Relaxed structures: Im-3m K(110) on Cmce KO(110)

3 cells of K(110) on 2 of KO(110), with [1-1-1] along [1-10]; the film is strained by +4.5% and −1.1% in the plane and −0.7% along its normal. The learned potential PET-MAD placed the film on the substrate, for up to three pairs of terminations. DFT then relaxed up to 6 Å on each side of the interface, with the rest of the substrate held and the rest of the film rigid, and the same atoms of each slab alone.

The interface (K44O32), relaxed in r2SCAN+rVV10:
76
Lattice="4.8002 0 0 0 12.847 0 0 0 44.8" pbc="T T F"
K 3.702 5.008 6.691
K 3.702 11.432 6.691
O 1.308 5.947 6.849
O 1.308 12.371 6.849
K 4.712 1.607 7.536
K 4.712 8.031 7.536
O 2.223 0.432 7.633
O 2.223 6.856 7.633
O 3.852 3.647 9.04
O 3.852 10.071 9.04
K 1.427 4.822 9.157
K 1.427 11.245 9.157
O 4.712 2.761 9.912
O 4.712 9.185 9.912
K 2.344 1.616 9.975
K 2.344 8.04 9.975
K 3.911 4.818 11.493
O 1.521 5.98 11.502
K 3.911 11.241 11.493
O 1.521 12.404 11.502
O 2.404 0.443 12.354
K 0.014 1.606 12.364
O 2.404 6.867 12.354
K 0.014 8.029 12.364
O 4.009 3.655 13.901
K 1.599 4.818 13.891
O 4.009 10.079 13.901
K 1.599 11.241 13.891
K 2.502 1.606 14.762
O 0.092 2.768 14.753
K 2.502 8.029 14.762
O 0.092 9.192 14.753
K 4.086 4.818 16.29
O 1.696 5.98 16.299
K 4.086 11.241 16.29
O 1.696 12.404 16.299
O 2.579 0.443 17.151
K 0.189 1.606 17.161
O 2.579 6.867 17.151
K 0.189 8.029 17.161
O 4.184 3.655 18.698
K 1.774 4.818 18.688
O 4.184 10.079 18.698
K 1.774 11.241 18.688
O 0.256 2.772 19.549
O 0.259 9.197 19.543
K 2.674 1.599 19.565
K 2.672 8.036 19.551
K 4.265 4.821 21.072
O 1.878 5.974 21.073
K 4.251 11.22 21.112
O 1.871 12.391 21.117
K 0.353 1.586 21.927
O 2.731 6.856 21.943
K 0.335 8.001 21.894
O 2.737 0.428 21.975
K 1.969 4.789 23.402
K 1.922 11.214 23.495
O 4.368 3.704 23.578
O 4.315 10.05 23.613
O 0.557 2.766 24.216
O 0.526 9.096 24.186
K 2.936 1.663 24.384
K 2.856 8.023 24.394
K 4.667 4.224 26.251
K 4.629 10.214 26.367
K 1.674 0.791 28.211
K 2.014 7.136 29.505
K 4.485 3.287 30.888
K 3.702 11.146 30.876
K 1.408 0.578 34.395
K 3.009 4.861 34.395
K 4.609 9.143 34.395
K 4.61 2.718 38.113
K 1.41 7.001 38.113
K 3.01 11.283 38.113

The strained slab of Im-3m K(110) alone (K12), relaxed in r2SCAN+rVV10:
12
Lattice="4.8002 0 0 0 12.847 0 0 0 25.6" pbc="T T F"
K 1.165 0.39 7.248
K 4.354 8.959 7.249
K 2.748 4.681 7.257
K 4.597 2.742 10.954
K 1.398 7.022 10.956
K 3.005 11.304 10.962
K 1.369 0.573 14.634
K 2.969 4.856 14.634
K 4.569 9.138 14.634
K 4.57 2.713 18.352
K 1.37 6.995 18.352
K 2.97 11.278 18.352
